Relaxed crystal structures

Mg2NBr (R-3m), relaxed in r2SCAN+rVV10:
{"group": "R-3m", "cell": {"a": 3.358, "c": 18.545}, "sites": [["Mg", "6c", 0, 0, 0.2798], ["N", "3a", 0, 0, 0], ["Br", "3b", 0, 0, 0.5]]}

Zn2NBr (I-42d), relaxed in r2SCAN+rVV10:
{"group": "I-42d", "cell": {"a": 5.38, "c": 9.611}, "sites": [["Zn", "8d", 0.1092, 0.25, 0.125], ["N", "4a", 0, 0, 0], ["Br", "4b", 0, 0, 0.5]]}

Mg2NBr (P-3m1), relaxed in r2SCAN:
{"group": "P-3m1", "cell": {"a": 3.709, "c": 12.932}, "sites": [["Mg", "2d", "1/3", "2/3", 0.0688], ["N", "2d", "1/3", "2/3", 0.9031], ["Mg", "2d", "1/3", "2/3", 0.7549], ["Br", "2d", "1/3", "2/3", 0.3617]]}

Li5NBr2 (P4/mmm), relaxed in r2SCAN+rVV10:
{"group": "P4/mmm", "cell": {"a": 6.449, "c": 3.815}, "sites": [["N", "1a", 0, 0, 0], ["Li", "1b", 0, 0, 0.5], ["Li", "4j", 0.2028, 0.2028, 0], ["Br", "2e", 0, 0.5, 0.5]]}

Li4NBr (R-3m), relaxed in r2SCAN+rVV10:
{"group": "R-3m", "cell": {"a": 3.698, "c": 20.435}, "sites": [["N", "3a", 0, 0, 0], ["Br", "3b", 0, 0, 0.5], ["Li", "6c", 0, 0, 0.0928], ["Li", "6c", 0, 0, 0.3426]]}

Li7N2Br (R-3m), relaxed in r2SCAN+rVV10:
{"group": "R-3m", "cell": {"a": 3.656, "c": 32.078}, "sites": [["Li", "3a", 0, 0, 0], ["N", "6c", 0, 0, 0.0599], ["Li", "6c", 0, 0, 0.1191], ["Li", "6c", 0, 0, 0.3977], ["Li", "6c", 0, 0, 0.2787], ["Br", "3b", 0, 0, 0.5]]}
